Relaxed structures from a DFT study of the reaction MoCl4* → MoCl3* + Cl* (further dissociation; following MoCl5 → MoCl4* + Cl*; the grafted Mo is bonded to three Cu of the surface) on bare Cu(111)

They can include metastable forms and reference structures, such as a clean host or a free molecule. Learned potentials proposed many of the starting structures, and made any amorphous part.

A slab (Cl5Cu64Mo, net moment 2.9 μB), relaxed in r2SCAN+rVV10 with the first 32 atoms held:
70
Lattice="10.07 0 0 -5.035 8.7209 0 0 0 22.5" pbc="T T F"
Cu 0 1.454 6
Cu 2.518 1.454 6
Cu 5.035 1.454 6
Cu 7.553 1.454 6
Cu -1.259 3.634 6
Cu 1.259 3.634 6
Cu 3.776 3.634 6
Cu 6.294 3.634 6
Cu -2.517 5.814 6
Cu 0 5.814 6
Cu 2.517 5.814 6
Cu 5.035 5.814 6
Cu -3.776 7.994 6
Cu -1.259 7.994 6
Cu 1.259 7.994 6
Cu 3.776 7.994 6
Cu 1.259 0.727 8.056
Cu 3.776 0.727 8.056
Cu 6.294 0.727 8.056
Cu 8.811 0.727 8.056
Cu 0 2.907 8.056
Cu 2.517 2.907 8.056
Cu 5.035 2.907 8.056
Cu 7.552 2.907 8.056
Cu -1.259 5.087 8.056
Cu 1.259 5.087 8.056
Cu 3.776 5.087 8.056
Cu 6.294 5.087 8.056
Cu -2.518 7.267 8.056
Cu 0 7.267 8.056
Cu 2.518 7.267 8.056
Cu 5.035 7.267 8.056
Cu 5.005 0.017 10.041
Cu 2.522 0 10.1
Cu 7.582 0.02 10.067
Cu 1.249 2.186 10.086
Cu 3.779 2.177 10.1
Cu 8.786 2.18 10.117
Cu -0.013 4.383 10.117
Cu 2.513 4.377 10.108
Cu 5.041 4.363 10.102
Cu 7.544 4.366 10.105
Cu 1.256 6.505 10.068
Cu 3.783 6.537 10.132
Cu 6.294 6.534 10.102
Cu 5.019 8.717 10.108
Cu 6.291 2.175 10.172
Cu -1.256 6.545 10.172
Cu 1.247 8.001 11.891
Cu 0 1.462 12.123
Cu 2.471 1.48 12.124
Cu -1.242 3.624 12.097
Cu 1.251 3.629 12.123
Cu 3.744 3.625 12.088
Cu -3.785 8.026 12.088
Cu 4.995 1.452 12.18
Cu 6.285 3.599 12.173
Cu -2.492 5.839 12.173
Cu 2.519 5.802 12.186
Cu 5.033 5.815 12.162
Cu -1.278 8.029 12.18
Cu 3.787 7.999 12.185
Cu 7.554 1.434 12.268
Cu 0.017 5.822 12.267
Cl 6.357 5.05 14.004
Cl 3.308 6.807 14.349
Mo 1.19 8.031 14.297
Cl 4.101 0.539 14.369
Cl 7.446 1.389 14.606
Cl -0.001 5.936 14.606

A slab (Cl5Cu64Mo, net moment 3 μB), relaxed in r2SCAN+rVV10 with the first 32 atoms held:
70
Lattice="10.07 0 0 -5.035 8.7209 0 0 0 22.5" pbc="T T F"
Cu 0 1.454 6
Cu 2.518 1.454 6
Cu 5.035 1.454 6
Cu 7.553 1.454 6
Cu -1.259 3.634 6
Cu 1.259 3.634 6
Cu 3.776 3.634 6
Cu 6.294 3.634 6
Cu -2.517 5.814 6
Cu 0 5.814 6
Cu 2.517 5.814 6
Cu 5.035 5.814 6
Cu -3.776 7.994 6
Cu -1.259 7.994 6
Cu 1.259 7.994 6
Cu 3.776 7.994 6
Cu 1.259 0.727 8.056
Cu 3.776 0.727 8.056
Cu 6.294 0.727 8.056
Cu 8.811 0.727 8.056
Cu 0 2.907 8.056
Cu 2.517 2.907 8.056
Cu 5.035 2.907 8.056
Cu 7.552 2.907 8.056
Cu -1.259 5.087 8.056
Cu 1.259 5.087 8.056
Cu 3.776 5.087 8.056
Cu 6.294 5.087 8.056
Cu -2.518 7.267 8.056
Cu 0 7.267 8.056
Cu 2.518 7.267 8.056
Cu 5.035 7.267 8.056
Cu 4.998 0.019 10.061
Cu 7.581 0.018 10.059
Cu 1.255 2.185 10.089
Cu 3.783 2.178 10.108
Cu 8.798 2.179 10.106
Cu -0.006 4.382 10.11
Cu 2.516 4.381 10.111
Cu 5.037 4.359 10.103
Cu 7.542 4.359 10.102
Cu -1.269 6.536 10.134
Cu 1.255 6.523 10.079
Cu 3.779 6.535 10.134
Cu 6.29 6.535 10.101
Cu -2.51 8.717 10.112
Cu 5.021 8.718 10.111
Cu 6.29 2.174 10.168
Cu 1.257 8.035 11.917
Cu 0.021 1.458 12.133
Cu 2.486 1.458 12.132
Cu -1.231 3.63 12.091
Cu 1.252 3.631 12.125
Cu 3.737 3.63 12.093
Cu -3.782 8.021 12.102
Cu 4.994 1.449 12.226
Cu 7.585 1.449 12.221
Cu 6.289 3.603 12.161
Cu -2.51 5.821 12.158
Cu 0.005 5.808 12.201
Cu 2.5 5.81 12.205
Cu 5.016 5.821 12.158
Cu -1.276 7.995 12.174
Cu 3.783 7.996 12.169
Cl 6.289 5.058 13.997
Mo 1.254 8.537 14.32
Cl -0.512 6.817 14.375
Cl 3.001 6.793 14.379
Cl 4.589 1.536 14.545
Cl 8.012 1.511 14.542

A slab (Cl5Cu64Mo, net moment 3 μB), relaxed in r2SCAN+rVV10 with the first 32 atoms held:
70
Lattice="10.07 0 0 -5.035 8.7209 0 0 0 22.5" pbc="T T F"
Cu 0 1.454 6
Cu 2.518 1.454 6
Cu 5.035 1.454 6
Cu 7.553 1.454 6
Cu -1.259 3.634 6
Cu 1.259 3.634 6
Cu 3.776 3.634 6
Cu 6.294 3.634 6
Cu -2.517 5.814 6
Cu 0 5.814 6
Cu 2.517 5.814 6
Cu 5.035 5.814 6
Cu -3.776 7.994 6
Cu -1.259 7.994 6
Cu 1.259 7.994 6
Cu 3.776 7.994 6
Cu 1.259 0.727 8.056
Cu 3.776 0.727 8.056
Cu 6.294 0.727 8.056
Cu 8.811 0.727 8.056
Cu 0 2.907 8.056
Cu 2.517 2.907 8.056
Cu 5.035 2.907 8.056
Cu 7.552 2.907 8.056
Cu -1.259 5.087 8.056
Cu 1.259 5.087 8.056
Cu 3.776 5.087 8.056
Cu 6.294 5.087 8.056
Cu -2.518 7.267 8.056
Cu 0 7.267 8.056
Cu 2.518 7.267 8.056
Cu 5.035 7.267 8.056
Cu 0.014 0.009 10.114
Cu 5.03 0.001 10.124
Cu 7.548 0.011 10.09
Cu -1.264 2.19 10.137
Cu 1.261 2.189 10.08
Cu 3.791 2.175 10.121
Cu 6.289 2.183 10.124
Cu 7.553 4.317 10.065
Cu -0.024 4.378 10.149
Cu 2.515 4.358 10.087
Cu 5.035 4.361 10.099
Cu 3.775 6.537 10.102
Cu -1.234 6.561 10.052
Cu 1.247 6.561 10.124
Cu 6.254 6.566 10.065
Cu -2.523 8.699 10.155
Cu -2.526 5.813 11.89
Cu 0.032 1.467 12.108
Cu 2.503 1.466 12.126
Cu 1.267 3.637 12.124
Cu 3.738 3.635 12.14
Cu 6.284 3.658 12.146
Cu 2.515 5.807 12.102
Cu 3.792 7.989 12.093
Cu 4.988 1.467 12.167
Cu 7.614 1.474 12.151
Cu 0.015 5.832 12.202
Cu 5.01 5.819 12.157
Cu -1.272 7.985 12.185
Cu 1.304 7.978 12.165
Cu -1.251 3.657 12.269
Cu -3.789 7.988 12.277
Cl 6.363 0.83 13.97
Cl 5.217 4.386 14.313
Mo -2.737 5.651 14.296
Cl -0.645 6.907 14.355
Cl -1.437 3.627 14.608
Cl -3.966 7.73 14.603

A slab (Cl5Cu64Mo, net moment 3 μB), relaxed in r2SCAN+rVV10 with the first 32 atoms held:
70
Lattice="10.07 0 0 -5.035 8.7209 0 0 0 22.5" pbc="T T F"
Cu 0 1.454 6
Cu 2.518 1.454 6
Cu 5.035 1.454 6
Cu 7.552 1.454 6
Cu -1.259 3.634 6
Cu 1.259 3.634 6
Cu 3.776 3.634 6
Cu 6.294 3.634 6
Cu -2.518 5.814 6
Cu 0 5.814 6
Cu 2.518 5.814 6
Cu 5.035 5.814 6
Cu -3.776 7.994 6
Cu -1.259 7.994 6
Cu 1.259 7.994 6
Cu 3.776 7.994 6
Cu 1.259 0.727 8.056
Cu 3.776 0.727 8.056
Cu 6.294 0.727 8.056
Cu 8.811 0.727 8.056
Cu 0 2.907 8.056
Cu 2.518 2.907 8.056
Cu 5.035 2.907 8.056
Cu 7.552 2.907 8.056
Cu -1.259 5.087 8.056
Cu 1.259 5.087 8.056
Cu 3.776 5.087 8.056
Cu 6.294 5.087 8.056
Cu -2.518 7.267 8.056
Cu 0 7.267 8.056
Cu 2.518 7.267 8.056
Cu 5.035 7.267 8.056
Cu 2.513 0.015 10.113
Cu 5.033 0.011 10.106
Cu 7.549 0.009 10.103
Cu 10.059 0.006 10.101
Cu 3.77 2.145 10.06
Cu 1.246 2.18 10.136
Cu 8.802 2.179 10.103
Cu 0.011 4.351 10.112
Cu 2.497 4.372 10.078
Cu 5.062 4.384 10.06
Cu 7.542 4.357 10.106
Cu -1.26 6.541 10.089
Cu 1.273 6.535 10.112
Cu 6.278 6.536 10.113
Cu 3.77 6.551 10.136
Cu 6.284 2.186 10.166
Cu 3.805 3.617 11.915
Cu -1.252 3.669 12.093
Cu -2.509 5.839 12.132
Cu -0.01 5.819 12.124
Cu -3.761 7.986 12.103
Cu -1.277 7.974 12.131
Cu 1.231 7.971 12.093
Cu 2.505 1.448 12.178
Cu 5.006 1.429 12.223
Cu 0.005 1.466 12.159
Cu 7.519 1.473 12.159
Cu 1.252 3.651 12.203
Cu 6.301 3.671 12.222
Cu 2.499 5.811 12.203
Cu 5.033 5.828 12.179
Cu 3.768 7.984 12.159
Cl 8.778 0.747 13.997
Mo 4.263 3.356 14.312
Cl 1.884 2.7 14.374
Cl 3.641 5.743 14.373
Cl 4.886 1.021 14.541
Cl 6.596 3.984 14.54

A slab (Cl5Cu64Mo, net moment 2.7 μB), relaxed in r2SCAN+rVV10 with the first 32 atoms held:
70
Lattice="10.07 0 0 -5.035 8.7209 0 0 0 22.5" pbc="T T F"
Cu 0 1.454 6
Cu 2.518 1.454 6
Cu 5.035 1.454 6
Cu 7.552 1.454 6
Cu -1.259 3.634 6
Cu 1.259 3.634 6
Cu 3.776 3.634 6
Cu 6.294 3.634 6
Cu -2.518 5.814 6
Cu 0 5.814 6
Cu 2.518 5.814 6
Cu 5.035 5.814 6
Cu -3.776 7.994 6
Cu -1.259 7.994 6
Cu 1.259 7.994 6
Cu 3.776 7.994 6
Cu 1.259 0.727 8.056
Cu 3.776 0.727 8.056
Cu 6.294 0.727 8.056
Cu 8.811 0.727 8.056
Cu 0 2.907 8.056
Cu 2.518 2.907 8.056
Cu 5.035 2.907 8.056
Cu 7.552 2.907 8.056
Cu -1.259 5.087 8.056
Cu 1.259 5.087 8.056
Cu 3.776 5.087 8.056
Cu 6.294 5.087 8.056
Cu -2.518 7.267 8.056
Cu 0 7.267 8.056
Cu 2.518 7.267 8.056
Cu 5.035 7.267 8.056
Cu 3.781 2.143 10.034
Cu 2.509 0.006 10.09
Cu 5.032 0.018 10.115
Cu 7.554 0.009 10.097
Cu 10.061 0.01 10.098
Cu 1.249 2.19 10.144
Cu 8.805 2.189 10.124
Cu -0.001 4.346 10.138
Cu 2.487 4.373 10.063
Cu 5.065 4.381 10.061
Cu 7.552 4.359 10.109
Cu -1.276 6.531 10.102
Cu 1.264 6.54 10.096
Cu 6.287 6.529 10.138
Cu 3.78 6.553 10.131
Cu 6.284 2.179 10.168
Cu 3.792 3.606 11.895
Cu 2.539 1.452 12.133
Cu -1.241 3.653 12.148
Cu 0.012 5.85 12.109
Cu -3.754 8.007 12.102
Cu -1.269 7.999 12.12
Cu 1.231 7.981 12.101
Cu 7.516 1.446 12.159
Cu 0.042 1.464 12.172
Cu 6.25 3.64 12.181
Cu 2.504 5.812 12.15
Cu 5.012 5.821 12.201
Cu -2.516 5.861 12.191
Cu 3.771 7.975 12.159
Cu 5.006 1.443 12.285
Cu 1.286 3.649 12.255
Cl 8.799 0.734 13.994
Cl -2.501 4.367 14.012
Mo 3.506 3.265 14.243
Cl 3.948 5.607 14.481
Cl 1.21 3.643 14.657
Cl 4.96 1.531 14.793

A slab (Cl5Cu64Mo, net moment 2.7 μB), relaxed in r2SCAN+rVV10 with the first 32 atoms held:
70
Lattice="10.07 0 0 -5.035 8.7209 0 0 0 22.5" pbc="T T F"
Cu 0 1.454 6
Cu 2.518 1.454 6
Cu 5.035 1.454 6
Cu 7.552 1.454 6
Cu -1.259 3.634 6
Cu 1.259 3.634 6
Cu 3.776 3.634 6
Cu 6.294 3.634 6
Cu -2.518 5.814 6
Cu 0 5.814 6
Cu 2.518 5.814 6
Cu 5.035 5.814 6
Cu -3.776 7.994 6
Cu -1.259 7.994 6
Cu 1.259 7.994 6
Cu 3.776 7.994 6
Cu 1.259 0.727 8.056
Cu 3.776 0.727 8.056
Cu 6.294 0.727 8.056
Cu 8.811 0.727 8.056
Cu 0 2.907 8.056
Cu 2.518 2.907 8.056
Cu 5.035 2.907 8.056
Cu 7.552 2.907 8.056
Cu -1.259 5.087 8.056
Cu 1.259 5.087 8.056
Cu 3.776 5.087 8.056
Cu 6.294 5.087 8.056
Cu -2.518 7.267 8.056
Cu 0 7.267 8.056
Cu 2.518 7.267 8.056
Cu 5.035 7.267 8.056
Cu 5.07 4.375 10.033
Cu 2.524 0.011 10.136
Cu 5.036 0.001 10.108
Cu 7.542 0.001 10.125
Cu 10.057 0.003 10.097
Cu 3.773 2.145 10.061
Cu 1.249 2.173 10.131
Cu 8.804 2.175 10.097
Cu 0.006 4.354 10.1
Cu 2.491 4.38 10.065
Cu 7.536 4.355 10.115
Cu 1.271 6.549 10.138
Cu 3.764 6.545 10.143
Cu 6.285 6.544 10.09
Cu -1.259 6.559 10.102
Cu 6.29 2.19 10.168
Cu 3.81 3.634 11.896
Cu -1.262 3.664 12.101
Cu -2.527 5.82 12.12
Cu -0.025 5.786 12.109
Cu 5.047 5.795 12.135
Cu -3.777 7.967 12.101
Cu 1.248 7.97 12.148
Cu 0.012 1.465 12.155
Cu 2.5 1.465 12.194
Cu 5.008 1.488 12.18
Cu 7.54 1.489 12.158
Cu 1.254 3.644 12.165
Cu -1.299 7.969 12.19
Cu 3.788 7.954 12.171
Cu 6.288 3.664 12.288
Cu 2.518 5.785 12.253
Cl 8.801 0.74 13.996
Cl 0 8.711 14.013
Mo 3.977 4.064 14.246
Cl 2.122 2.543 14.453
Cl 2.521 5.877 14.657
Cl 6.214 3.695 14.787

A slab (Cl5Cu64Mo, net moment 2.7 μB), relaxed in r2SCAN+rVV10 with the first 32 atoms held:
70
Lattice="10.07 0 0 -5.035 8.7209 0 0 0 22.5" pbc="T T F"
Cu 0 1.454 6
Cu 2.518 1.454 6
Cu 5.035 1.454 6
Cu 7.552 1.454 6
Cu -1.259 3.634 6
Cu 1.259 3.634 6
Cu 3.776 3.634 6
Cu 6.294 3.634 6
Cu -2.518 5.814 6
Cu 0 5.814 6
Cu 2.518 5.814 6
Cu 5.035 5.814 6
Cu -3.776 7.994 6
Cu -1.259 7.994 6
Cu 1.259 7.994 6
Cu 3.776 7.994 6
Cu 1.259 0.727 8.056
Cu 3.776 0.727 8.056
Cu 6.294 0.727 8.056
Cu 8.811 0.727 8.056
Cu 0 2.907 8.056
Cu 2.518 2.907 8.056
Cu 5.035 2.907 8.056
Cu 7.552 2.907 8.056
Cu -1.259 5.087 8.056
Cu 1.259 5.087 8.056
Cu 3.776 5.087 8.056
Cu 6.294 5.087 8.056
Cu -2.518 7.267 8.056
Cu 0 7.267 8.056
Cu 2.518 7.267 8.056
Cu 5.035 7.267 8.056
Cu 3.781 2.143 10.034
Cu 2.51 0.006 10.09
Cu 5.032 0.017 10.115
Cu 7.553 0.009 10.097
Cu 10.06 0.01 10.097
Cu 1.248 2.189 10.142
Cu 8.804 2.189 10.125
Cu -0.002 4.346 10.138
Cu 2.487 4.374 10.067
Cu 5.063 4.38 10.06
Cu 7.552 4.359 10.108
Cu -1.275 6.532 10.102
Cu 1.267 6.538 10.101
Cu 6.288 6.53 10.134
Cu 3.777 6.553 10.131
Cu 6.283 2.179 10.168
Cu 3.793 3.605 11.898
Cu 2.538 1.453 12.134
Cu -1.244 3.654 12.148
Cu 0.012 5.849 12.109
Cu -3.753 8.008 12.1
Cu -1.269 7.999 12.12
Cu 1.23 7.983 12.101
Cu 7.515 1.447 12.159
Cu 0.04 1.464 12.171
Cu 6.249 3.641 12.18
Cu 2.507 5.813 12.17
Cu 5.018 5.823 12.188
Cu -2.515 5.862 12.191
Cu 3.773 7.978 12.156
Cu 5.005 1.443 12.287
Cu 1.283 3.648 12.252
Cl 8.793 0.731 13.995
Cl -2.513 4.366 14.015
Mo 3.496 3.252 14.246
Cl 3.866 5.623 14.447
Cl 1.195 3.6 14.651
Cl 4.926 1.494 14.79
